Relaxed structures: amorphous SiO2/HfO2 with an oxide layer of 75% V and 25% Ga

Each slab has the added oxide between SiO2 below and HfO2 above. Learned potentials melted, quenched and relaxed it. DFT then relaxed only its middle, for up to 12 steps.

A slab (Ga2Hf24O114Si24V6), relaxed in r2SCAN:
170
Lattice="10.5 0 0 0 10.5 0 0 0 30" pbc="T T F"
O 1.223 1.496 5.482
O 0.797 4.043 5.475
O 8.543 4.627 5.451
O 10.306 6.548 5.473
O 5.775 4.204 5.712
O 3.434 2.932 5.766
O 0.224 9.252 5.811
Si 10.056 5 5.955
Si 1.808 2.898 6.091
Si 1.114 0.074 6.263
Si 7.151 4.893 6.275
O 6.842 6.506 6.307
O 2.092 7.518 6.303
O 2.669 10.062 6.317
Si 0.482 7.724 6.355
O 4.549 8.046 6.613
Si 4.738 3.371 6.669
Si 3.081 8.616 6.951
Si 5.918 7.465 7.244
O 5.706 2.26 7.439
O 0.391 0.531 7.632
O 10.038 4.964 7.587
O 1.788 3.089 7.729
O 7.397 4.171 7.722
O 6.677 8.809 7.726
O 8.363 1.619 7.817
O 4.088 4.281 7.865
O 0.072 7.45 7.931
Si 7.131 2.637 8.206
Si 9.507 0.617 8.439
O 5.611 6.534 8.536
O 2.691 8.867 8.516
O 8.942 9.605 8.544
Si 2.647 4.184 8.601
O 1.87 5.605 8.591
Si 0.286 5.98 8.611
Si 7.537 9.067 9.072
O 7.795 7.555 9.658
O 6.766 2.751 9.806
O 9.947 1.24 9.873
Si 6.454 6.669 9.945
O 2.697 3.433 10
Si 2.17 9.386 9.97
O 2.231 0.539 10.121
O 6.745 9.95 10.143
O 0.019 5.882 10.225
O 0.566 9.417 10.415
O 6.857 5.259 10.572
Si 0.66 0.567 10.707
Si 6.339 3.788 10.998
O 5.638 7.63 10.985
O 2.858 8.593 11.227
O 4.767 4.011 11.379
Si 6.115 9.131 11.408
Si 3.159 3.829 11.479
O 2.247 5.185 11.742
Si 0.793 5.898 11.667
O 4.863 9.981 11.914
O 0.597 1.267 12.161
O 7.086 3.294 12.369
O 2.803 2.678 12.516
O 7.264 9.068 12.544
Si 3.5 9.358 12.534
O 0.146 6.504 12.894
O 2.614 0.064 13.08
Si 1.88 1.506 13.17
O 6.409 0.815 13.639
O 3.915 8.408 13.794
V 6.631 2.518 13.905
Si 7.159 9.89 13.92
O 5.145 3.143 14.388
O 8.617 10.315 14.449
O 1.554 1.961 14.657
O 6.282 8.985 14.959
O 7.691 2.644 15.16
O 4.066 0 15.263
O 9.505 8.069 15.25
V 4.553 8.953 15.434
O 3.293 4.975 15.616
Si 9.572 9.688 15.607
O 0.573 10.142 15.685
Ga 4.432 3.588 16.027
O 0.759 6.097 16.215
O 3.322 7.69 16.221
O 8.028 6.079 16.421
V 9.646 6.834 16.411
Hf 1.245 1.354 16.539
V 2.531 6.199 16.509
O 9.873 1.973 16.607
O 3.435 2.202 16.69
O 5.909 1.352 16.757
O 5.949 4.213 16.899
O 8.759 10.027 16.983
V 4.404 0.698 17.141
Hf 8.064 1.577 17.086
O 5.058 9.4 17.23
O 2.588 10.449 17.341
V 6.723 5.556 17.578
O 9.745 7.674 17.792
O 2.801 5.759 18.102
O 5.543 6.5 18.247
O 1.249 2.393 18.522
O 8.104 2.818 18.616
O 7.503 0.346 18.876
O 4.406 0.663 18.942
O 7.77 5.348 18.944
O 0.4 10.482 18.863
O 7.413 8.279 18.975
O 0.291 5.004 19.079
Hf 9.137 9.421 19.101
Hf 2.301 9.549 19.103
O 4.073 3.508 19.167
Hf 2.198 3.992 19.276
O 1.296 7.92 19.375
Hf 5.765 9.375 19.364
Ga 9.2 4.112 19.495
O 3.918 8.4 19.48
Hf 0.636 1.442 20.378
Hf 0.435 6.554 20.437
Hf 4.328 6.593 20.4
Hf 7.653 1.643 20.466
Hf 4.321 2.025 20.525
Hf 7.537 6.81 20.483
O 9.357 7.88 20.487
O 9.525 2.68 20.65
O 2.267 0.094 20.82
O 9.282 0.125 20.847
O 6.083 2.764 20.763
O 2.41 5.615 20.803
O 5.904 0.189 20.912
O 2.241 2.753 20.866
O 5.866 5.477 20.894
O 5.846 7.949 20.851
O 9.184 5.395 20.971
O 4.101 1.32 22.546
O 7.606 1.32 22.546
O 0.594 1.324 22.551
O 0.604 6.576 22.56
O 4.11 6.575 22.551
O 7.605 6.573 22.555
O 0.601 4.05 22.749
O 4.104 4.047 22.737
O 7.604 4.045 22.746
O 4.1 9.295 22.745
O 7.604 9.292 22.747
O 0.599 9.295 22.752
Hf 2.355 5.166 23.035
Hf 5.854 5.164 23.034
Hf 9.352 5.165 23.041
Hf 2.35 10.412 23.034
Hf 5.853 10.409 23.028
Hf 9.35 10.412 23.035
Hf 0.6 2.577 24.135
Hf 4.102 2.577 24.128
Hf 7.601 2.573 24.132
Hf 0.601 7.828 24.145
Hf 4.103 7.826 24.138
Hf 7.602 7.825 24.142
O 2.35 1.285 24.502
O 5.853 1.281 24.497
O 9.348 1.282 24.508
O 2.36 6.534 24.51
O 5.853 6.531 24.511
O 9.351 6.533 24.517
O 2.355 3.725 24.557
O 5.849 3.723 24.558
O 9.35 3.724 24.565
O 2.351 8.977 24.565
O 5.852 8.975 24.561
O 9.35 8.976 24.569

A slab (Ga2Hf24O114Si24V6), relaxed in r2SCAN:
170
Lattice="10.5 0 0 0 10.5 0 0 0 30" pbc="T T F"
O 4.267 8.167 5.428
O 5.078 5.465 5.482
O 4.216 2.88 5.557
O 3.462 0.288 5.671
O 9.48 2.924 5.869
O 6.843 3.628 5.921
O 1.594 2.156 5.951
Si 5.203 6.975 6.107
O 1.657 8.867 6.067
Si 3.172 1.799 6.228
Si 5.261 3.991 6.182
O 6.788 7.422 6.21
Si 3.259 9.254 6.179
O 10.28 0.239 6.304
O 8.656 5.58 6.391
O 9.494 8.159 6.44
Si 0.085 1.847 6.5
Si 8.335 3.964 6.495
Si 0.212 9.227 6.791
Si 8.275 7.118 6.872
O 4.516 6.729 7.547
O 3.715 9.208 7.749
O 3.427 1.845 7.839
O 4.916 3.97 7.794
O 0.013 2.103 8.101
O 8.313 3.641 8.076
O 0.502 9.185 8.409
O 8.092 7.309 8.492
Si 3.869 7.798 8.547
Si 4.4 2.756 8.767
Si 9.313 2.744 8.97
O 2.362 7.375 8.975
O 5.733 1.923 9.162
Si 1.096 8.213 9.532
O 8.33 1.632 9.638
O 10.454 7.082 9.816
O 4.717 7.983 9.915
O 3.549 3.284 10.01
Si 8.826 7.109 9.986
O 10.018 3.641 10.09
Si 6.89 2.014 10.297
O 1.536 9.298 10.667
O 8.312 5.786 10.823
O 7.094 3.508 10.954
O 8.617 8.319 11.055
O 6.444 1 11.449
O 2.957 1.157 11.387
Si 2.984 2.8 11.446
Si 10.453 3.09 11.526
Si 4.525 7.863 11.526
O 1.492 3.377 11.729
O 10.234 1.513 11.751
Si 7.909 4.588 11.838
Si 2.431 10.132 11.755
O 3.962 6.379 11.855
O 3.64 9.12 12.085
O 5.923 8 12.282
O 3.803 3.737 12.489
O 9.351 3.875 12.516
Si 9.165 8.355 12.601
O 10.494 7.462 12.832
Si 0.001 0.557 13.049
Si 3.586 5.283 13.001
O 9.426 9.895 12.978
O 1.454 10.371 13.02
Si 6.442 1.081 13.073
O 7.091 4.993 13.184
O 2.01 5.589 13.294
O 4.984 1.546 13.59
O 7.529 2.14 13.562
O 8.048 7.836 13.646
Si 6.586 8.55 13.645
O 6.794 10.128 13.603
V 0.797 6.533 14.138
Ga 9.027 2.779 14.288
O 10.347 1.533 14.356
O 4.418 5.404 14.359
O 10.232 5.51 14.769
O 2.692 1.238 14.937
V 6.716 4.556 14.918
O 5.797 8.26 14.988
V 4.326 1.72 15.257
O 1.372 7.662 15.313
O 5.555 3.386 15.389
O 8.219 3.933 15.449
O 2.088 5.093 16.001
O 5.062 0.59 16.065
O 6.317 5.737 16.082
Hf 4.118 4.816 16.336
Hf 1.47 0.933 16.495
O 0.466 2.835 16.568
O 3.497 2.838 16.724
O 3.89 6.879 16.742
Hf 5.697 7.733 16.844
Ga 2.389 8.02 16.774
O 10.422 10.187 16.775
O 2.724 9.851 16.871
V 0.903 4.401 17.014
O 10.116 5.326 17.641
O 7.867 9.742 17.598
V 9.371 9.861 18.135
O 4.732 4.53 18.301
O 6.977 7.248 18.305
O 4.932 8.785 18.323
O 7.033 1.766 18.432
O 1.869 1.223 18.52
O 1.897 4.249 18.453
O 9.7 8.059 18.51
O 2.02 8.146 18.584
O 9.459 1.264 18.681
O 4.436 1.087 18.771
O 7.736 4.372 18.811
Hf 3.561 2.869 18.904
Hf 8.668 6.285 18.856
Hf 3.313 9.902 18.976
V 8.268 2.651 19.113
O 10.08 3.137 20.02
O 10.182 9.909 19.953
Hf 0.564 1.268 20.113
Hf 5.888 4.873 20.062
Hf 0.74 8.064 20.104
Hf 5.992 8.171 20.109
Hf 5.965 0.959 20.177
Hf 0.929 4.717 20.239
O 5.014 2.998 20.337
O 10.08 6.255 20.261
O 4.893 6.5 20.278
O 4.737 9.804 20.524
O 7.269 9.876 20.528
O 2.175 2.88 20.574
O 2.036 6.356 20.649
O 7.449 6.365 20.578
O 2.066 9.882 20.588
O 7.576 2.508 20.664
O 0.967 1.113 22.25
O 0.967 8.112 22.249
O 6.217 8.108 22.249
O 6.217 1.11 22.251
O 0.967 4.611 22.252
O 6.214 4.612 22.252
O 8.747 1.109 22.45
O 3.495 8.113 22.448
O 8.745 8.11 22.448
O 3.494 1.113 22.451
O 3.494 4.615 22.45
O 8.745 4.607 22.451
Hf 2.384 2.863 22.735
Hf 7.634 2.858 22.736
Hf 2.383 6.364 22.735
Hf 7.634 6.359 22.735
Hf 2.384 9.861 22.735
Hf 7.635 9.86 22.735
Hf 4.97 1.111 23.837
Hf 10.223 1.108 23.838
Hf 4.969 4.612 23.838
Hf 10.22 4.607 23.837
Hf 4.972 8.111 23.837
Hf 10.22 8.108 23.836
O 1.018 2.859 24.208
O 6.265 2.86 24.207
O 1.018 6.362 24.209
O 6.268 6.363 24.209
O 1.018 9.86 24.208
O 6.267 9.863 24.206
O 3.824 2.864 24.263
O 9.077 2.857 24.262
O 3.827 6.364 24.262
O 9.078 6.358 24.26
O 3.826 9.861 24.262
O 9.077 9.858 24.262

A slab (Ga2Hf24O114Si24V6), relaxed in r2SCAN:
170
Lattice="10.5 0 0 0 10.5 0 0 0 30" pbc="T T F"
O 6.141 0.869 5.317
O 4.824 8.987 5.438
O 6.362 3.542 5.544
O 5.346 5.989 5.496
O 8.602 1.873 5.604
O 3.577 0.885 5.938
Si 7.016 2.098 5.944
Si 4.957 0.007 6.045
O 0.947 1.643 6.078
O 10.083 3.88 6.067
O 9.335 6.486 6.128
Si 5.143 7.518 6.105
O 1.465 5.712 6.172
Si 9.977 2.309 6.413
Si 5.979 4.816 6.474
Si 10.425 5.354 6.624
O 6.708 7.78 6.586
O 1.809 9.721 6.73
Si 2.174 0.802 6.758
Si 7.979 6.825 7.004
O 3.753 7.246 6.969
O 7.331 5.355 7.193
Si 2.366 6.455 7.323
O 6.782 2.084 7.557
O 5.356 10.391 7.643
O 5.014 4.557 7.754
O 1.222 7.476 7.868
O 9.706 1.882 7.96
Si 1.21 9.049 8.078
O 10.347 5.186 8.239
O 8.545 7.534 8.323
Si 6.513 0.741 8.414
O 2.41 1.189 8.354
O 2.702 5.34 8.45
O 10.334 9.829 8.353
O 7.905 10.429 8.433
Si 9.359 0.531 8.794
Si 4.13 4.897 9.071
O 2.048 9.396 9.439
Si 2.618 0.378 9.762
O 6.137 1.234 9.883
Si 0.085 5.157 9.852
Si 8.557 7.181 9.883
O 3.542 3.607 9.963
O 4.659 6.021 10.12
O 0.769 3.735 10.24
O 9.556 0.977 10.335
O 9.066 5.679 10.282
O 7.054 7.428 10.406
O 4.016 10.492 10.481
O 9.461 8.339 10.587
O 1.943 1.464 10.731
O 0.988 6.204 10.712
Si 2.188 3.086 10.809
Si 5.405 0.468 11.096
Si 4.287 6.525 11.64
O 6.335 9.734 11.571
O 2.922 7.359 11.78
Si 6.73 8.186 11.794
Si 9.342 1.093 11.917
O 7.874 1.719 12.129
Si 1.436 6.788 12.17
Si 9.518 8.589 12.193
O 5.285 1.503 12.342
O 5.437 7.42 12.334
O 2.381 3.271 12.374
O 4.248 5.208 12.6
O 9.562 10.148 12.575
O 0.367 7.897 12.7
O 8.056 8.064 12.742
O 10.284 2.056 12.852
Si 6.632 2.007 13.092
O 1.571 5.804 13.423
O 6.63 3.517 13.58
Ga 2.631 4.391 13.732
O 9.482 4.446 13.869
Ga 5.463 4.817 13.879
V 10.195 3.106 14.249
O 6.872 1.038 14.409
O 6.222 6.268 14.719
O 2.539 9.86 14.682
O 1.296 3.448 14.957
O 4.078 4.21 14.997
O 5.121 9.853 15.558
V 6.134 0.668 15.917
O 9.55 2.54 15.888
O 9.029 8.242 15.984
V 3.312 10.378 15.952
O 4.434 1.5 16.15
V 6.748 6.264 16.315
O 8.171 5.32 16.49
O 6.529 2.6 16.641
O 2.012 1.081 16.751
Hf 4.516 3.428 16.858
O 7.338 10.366 16.858
Hf 1.039 2.828 16.958
O 6.729 7.761 17.119
Hf 8.234 3.392 17.225
O 5.635 5.272 17.215
V 8.365 8.808 17.284
O 2.637 3.775 17.389
O 3.078 9.418 17.367
O 10.216 4.152 17.931
O 9.685 9.803 17.967
Hf 2.468 0.34 18.699
O 8.663 7.426 18.75
O 0.784 1.71 18.92
O 8.223 2.16 18.901
O 4.832 3.635 18.924
O 7.726 4.682 19.03
O 3.938 6.232 19.038
O 4.187 1.1 19.098
O 0.961 6.677 19.056
Hf 9.601 5.62 19.192
Hf 5.809 5.404 19.445
Hf 9.024 0.352 19.507
O 7.42 9.752 19.633
V 2.437 5.911 19.674
O 1.891 9.517 20.013
O 2.16 4.311 20.153
Hf 4.573 2.42 20.524
O 9.723 4.153 20.629
Hf 7.936 8.123 20.595
Hf 0.816 2.776 20.658
Hf 7.823 3.149 20.693
Hf 0.753 8.172 20.698
O 6.393 6.833 20.787
O 9.677 9.383 20.807
O 6.062 4.146 20.972
O 9.596 6.772 21.043
O 6.322 1.618 21.078
O 9.59 1.623 21.108
O 2.591 1.787 21.086
O 2.438 6.818 21.115
O 0.897 8.023 22.748
O 4.392 8.026 22.748
O 7.9 8.024 22.746
O 0.899 2.774 22.753
O 4.392 2.777 22.752
O 7.9 2.774 22.75
O 0.901 0.247 22.943
O 7.901 0.249 22.944
O 4.4 0.251 22.942
O 0.903 5.496 22.944
O 4.4 5.5 22.943
O 7.902 5.498 22.938
Hf 2.65 1.368 23.236
Hf 6.152 1.366 23.234
Hf 9.652 1.365 23.236
Hf 2.65 6.617 23.235
Hf 6.152 6.615 23.23
Hf 9.653 6.615 23.231
Hf 0.901 4.03 24.337
Hf 4.4 4.033 24.335
Hf 7.902 4.032 24.331
Hf 0.9 9.279 24.333
Hf 4.4 9.282 24.332
Hf 7.901 9.278 24.331
O 2.65 2.741 24.708
O 6.15 2.741 24.702
O 9.651 2.738 24.706
O 2.648 7.99 24.704
O 6.151 7.989 24.698
O 9.65 7.987 24.701
O 2.653 5.183 24.764
O 6.154 5.181 24.758
O 9.65 5.181 24.76
O 2.652 10.432 24.762
O 6.151 10.43 24.761
O 9.652 10.428 24.763

A slab (Ga2Hf24O114Si24V6), relaxed in r2SCAN:
170
Lattice="10.5 0 0 0 10.5 0 0 0 30" pbc="T T F"
O 1.266 4.502 5.418
O 0.423 7.21 5.527
O 9.204 5.132 5.595
O 2.024 1.841 5.744
O 6.231 4.824 5.783
O 1.295 9.807 5.811
O 7.524 7.031 5.852
O 6.347 9.361 5.933
Si 0.225 5.643 5.983
O 9.134 9.117 5.966
O 3.734 3.728 6.127
Si 2.143 3.384 6.247
Si 7.704 5.474 6.189
Si 0.193 8.676 6.251
O 3.873 10.435 6.335
Si 7.675 8.526 6.413
Si 2.305 0.413 6.477
Si 4.957 4.532 6.811
Si 5.14 9.681 7.008
O 4.251 5.845 7.45
O 0.579 5.734 7.576
O 7.866 5.01 7.738
O 4.654 8.32 7.747
O 1.551 3.405 7.789
O 0.396 8.59 7.843
O 5.615 3.677 8.028
O 7.579 8.41 8.039
O 2.048 0.667 8.06
O 5.914 10.472 8.21
O 7.849 2.363 8.477
Si 4.088 7.032 8.537
Si 7.139 3.821 8.557
Si 1.022 4.642 8.701
O 2.556 7.418 8.887
Si 7.001 9.549 9.033
Si 1.189 8.236 9.191
O 8.338 10.471 9.351
Si 2.33 0.505 9.63
O 10.181 4.68 9.651
Si 7.992 1.466 9.842
O 2.197 4.876 9.809
O 4.843 6.673 9.888
O 0.092 7.346 10.039
O 1.677 9.558 10.02
O 3.898 0.697 10.05
O 6.87 4.165 10.118
O 6.479 1.358 10.352
O 1.533 1.716 10.363
O 6.52 8.964 10.461
Si 10.07 5.949 10.706
O 8.923 2.028 11.048
Si 5.064 1.211 11.085
Si 2.064 5.039 11.439
Si 6.049 3.969 11.5
O 8.654 5.864 11.477
Si 4.572 6.603 11.481
O 4.919 2.785 11.573
Si 1.727 2.078 11.922
O 0.652 5.655 11.869
O 3.088 6.167 11.899
O 5.476 5.389 11.988
Si 6.049 9.094 12.035
O 2.216 3.593 12.144
O 5.388 0.08 12.21
O 4.837 8.01 12.177
O 2.875 1.032 12.471
Si 9.353 2.273 12.618
O 7.189 3.792 12.626
O 0.389 1.71 12.735
Si 8.36 4.934 12.813
O 9.563 3.85 13.033
O 7.128 8.691 13.156
O 8.473 1.472 13.696
O 1.208 9.463 13.719
V 2.549 0.215 14.004
O 8.04 5.958 13.996
O 3.792 9.905 14.512
O 0.551 6.789 14.821
Hf 7.592 7.666 14.865
V 0.421 8.511 14.914
O 2.323 1.592 15.011
Ga 7.433 1.907 15.098
O 9.214 9.038 15.103
O 6.161 0.593 15.381
O 6.624 3.46 15.546
O 5.961 8.385 15.808
O 2.501 4.876 15.876
V 0.987 5.554 16.127
O 0.252 4.06 16.347
O 5.034 5.365 16.277
O 0.928 9.159 16.322
Hf 2.067 2.89 16.471
Hf 9.653 0.072 16.631
O 8.469 1.574 16.591
V 5.956 9.921 16.579
O 8.067 6.847 16.683
V 5.533 3.952 16.772
O 0.645 1.372 16.965
O 4.148 2.827 16.951
O 7.404 10.01 17.548
O 0.942 6.459 17.552
O 4.679 10.33 17.622
O 6.447 4.389 18.348
Hf 7.68 6.195 18.445
O 2.248 2.705 18.536
O 9.728 10.32 18.593
O 2.304 0.117 18.737
O 9.434 5.12 18.747
O 3.089 5.332 18.66
O 5.745 6.899 18.693
Hf 4.046 1.31 18.935
O 5.998 1.886 18.929
O 9.426 2.369 18.908
Hf 7.818 1.145 18.999
Hf 0.7 1.403 19.091
V 4.249 6.421 19.32
Ga 0.144 6.545 19.254
O 8.833 7.549 19.469
O 3.527 7.835 19.808
O 0.799 8.141 19.966
Hf 2.442 4.051 20.215
O 4.135 2.937 20.304
Hf 6.111 3.665 20.302
Hf 9.394 3.859 20.307
Hf 9.518 9.188 20.322
Hf 2.427 9.404 20.296
O 0.795 2.869 20.537
O 4.018 0.207 20.642
O 7.742 2.612 20.62
O 7.617 5.181 20.646
O 0.771 5.406 20.643
O 7.947 10.458 20.584
O 4.436 5.431 20.746
O 0.658 0.087 20.756
O 2.483 4.166 22.38
O 5.986 4.158 22.383
O 9.483 4.162 22.38
O 2.478 9.412 22.38
O 5.984 9.409 22.385
O 9.474 9.412 22.383
O 2.483 1.437 22.581
O 5.983 1.433 22.588
O 9.481 1.437 22.584
O 2.481 6.689 22.565
O 5.98 6.683 22.573
O 9.478 6.686 22.57
Hf 0.73 0.322 22.869
Hf 4.231 0.322 22.875
Hf 7.732 0.32 22.876
Hf 0.729 5.572 22.858
Hf 4.229 5.569 22.863
Hf 7.73 5.567 22.863
Hf 2.483 2.908 23.966
Hf 5.985 2.905 23.97
Hf 9.485 2.908 23.968
Hf 2.479 8.153 23.959
Hf 5.981 8.15 23.963
Hf 9.479 8.151 23.962
O 0.732 4.197 24.331
O 4.23 4.196 24.335
O 7.735 4.195 24.338
O 0.726 9.442 24.334
O 4.226 9.441 24.337
O 7.729 9.439 24.343
O 0.734 1.756 24.397
O 4.232 1.756 24.402
O 7.734 1.754 24.404
O 0.731 7.001 24.385
O 4.227 7.001 24.389
O 7.73 6.999 24.39

A slab (Ga2Hf24O114Si24V6), relaxed in r2SCAN:
170
Lattice="10.5 0 0 0 10.5 0 0 0 30" pbc="T T F"
O 4.432 2.27 5.364
O 1.666 3.479 5.481
O 6.175 0.134 5.649
O 9.395 3.806 5.708
O 7.003 2.709 5.782
O 8.606 9.774 6.033
Si 5.783 1.675 6.091
Si 3.135 2.977 6.097
O 7.207 5.324 6.324
O 6.801 7.912 6.306
Si 0.353 3.848 6.432
Si 7.929 3.869 6.435
O 0.163 8.031 6.356
Si 7.053 9.508 6.476
O 0.58 0.2 6.59
O 3.737 4.37 6.662
O 2.503 6.864 6.809
Si 10.016 9.482 6.772
O 0.433 5.36 7.049
O 2.725 1.775 7.103
Si 6.63 6.561 7.211
Si 0.928 6.899 7.262
Si 3.577 5.791 7.408
O 5.041 6.431 7.5
Si 1.262 1.297 7.592
O 0.365 2.667 7.579
O 5.627 1.62 7.726
O 8.175 3.65 8.021
O 6.676 9.743 8.049
O 9.646 9.429 8.341
O 7.392 6.573 8.656
Si 6.426 0.661 8.783
O 2.892 5.455 8.839
O 0.65 7.372 8.817
O 1.536 0.612 9.021
O 7.923 1.244 9.046
Si 8.184 2.806 9.424
Si 10.234 8.501 9.515
O 9.648 2.957 10.041
O 5.616 0.324 10.116
Si 2.507 4.828 10.233
Si 8.007 6.636 10.165
O 3.076 3.301 10.288
O 0.912 4.89 10.303
O 9.023 7.875 10.329
Si 1.617 0.07 10.515
O 7.113 3.187 10.642
O 8.859 5.321 10.605
O 3.115 9.981 10.611
O 0.596 9.276 10.673
Si 10.07 4.273 10.898
Si 4.495 0.035 11.226
O 6.835 6.964 11.215
O 1.135 1.2 11.543
O 3.183 5.546 11.491
Si 3.636 2.933 11.771
O 4.085 1.418 11.891
Si 6.573 3.56 12.148
O 4.977 3.753 12.075
O 2.558 7.899 12.209
O 10.373 3.564 12.349
O 5.056 9.645 12.449
Si 0.947 2.354 12.684
Si 6.544 6.49 12.742
Si 3.375 6.601 12.707
Ga 0.825 7.974 12.664
O 2.396 3.114 12.791
O 7.077 4.961 12.761
O 0.167 6.279 12.852
O 4.973 6.756 12.982
O 6.917 2.49 13.347
O 10.492 9.165 13.693
O 7.394 7.238 13.918
O 0.524 1.661 14.046
Si 4.679 9.843 14.024
O 2.771 6.116 14.139
O 4.926 0.915 14.411
O 3.319 9.172 14.471
Hf 0.809 5.597 14.577
V 5.898 2.295 14.809
O 5.82 9.144 14.945
O 4.879 3.648 15.012
O 8.483 9.477 15.229
O 1.536 3.878 15.26
O 1.086 7.527 15.26
V 7.257 8.332 15.315
V 10.319 9.082 15.47
Hf 1.233 2.055 15.831
O 9.709 5.124 15.921
O 6.781 5.24 16.027
Hf 2.979 7.776 15.953
O 3.192 1.587 16.127
O 0.612 10.404 16.053
O 4.38 6.371 16.196
O 6.662 2.147 16.262
V 5.27 4.901 16.347
O 7.032 7.838 16.895
O 9.916 8.133 16.861
O 3.702 9.51 16.999
O 10.465 2.826 17.186
V 9.798 4.361 17.42
V 3.483 0.611 17.473
O 2.146 7.41 17.774
O 5.227 4.155 17.94
O 8.309 3.821 18.206
O 1.989 0.844 18.256
O 0.524 5.317 18.302
O 8.073 1.083 18.438
O 4.926 1.192 18.394
Hf 6.724 2.485 18.545
O 8.55 6.267 18.663
Hf 10.37 7.477 18.735
O 4.986 6.828 18.896
Hf 6.982 7.602 18.989
Ga 3.28 7.658 19.198
O 8.783 8.712 19.305
O 0.939 8.787 19.715
O 3.476 9.368 19.754
O 3.132 4.037 19.897
O 6.422 9.319 19.866
Hf 8.35 0.021 20.038
Hf 4.809 5.071 20.008
O 6.592 3.895 20.096
Hf 1.532 0.063 20.152
Hf 4.924 0.139 20.233
Hf 8.448 4.917 20.188
Hf 1.295 4.81 20.25
O 10.13 3.783 20.382
O 10.193 0.824 20.538
O 6.664 1.306 20.569
O 6.84 6.412 20.64
O 10.3 6.391 20.601
O 3.046 6.458 20.599
O 3.201 1.189 20.716
O 1.442 5.244 22.27
O 4.941 5.247 22.268
O 8.45 5.246 22.269
O 1.443 10.495 22.269
O 4.944 10.498 22.269
O 8.45 10.494 22.269
O 1.442 2.523 22.465
O 4.939 2.526 22.462
O 8.44 2.523 22.467
O 1.439 7.773 22.468
O 4.938 7.774 22.465
O 8.436 7.772 22.467
Hf 3.19 1.411 22.752
Hf 6.689 1.413 22.753
Hf 10.191 1.41 22.752
Hf 3.188 6.662 22.754
Hf 6.687 6.661 22.755
Hf 10.188 6.66 22.755
Hf 1.442 3.996 23.854
Hf 4.939 3.997 23.852
Hf 8.443 3.996 23.854
Hf 1.44 9.247 23.854
Hf 4.939 9.247 23.854
Hf 8.44 9.246 23.854
O 3.189 0.042 24.225
O 6.691 0.041 24.224
O 10.191 0.04 24.227
O 3.189 5.292 24.227
O 6.691 5.29 24.224
O 10.192 5.291 24.229
O 3.192 2.851 24.279
O 6.688 2.852 24.278
O 10.191 2.85 24.276
O 3.19 8.102 24.279
O 6.685 8.1 24.282
O 10.187 8.1 24.279
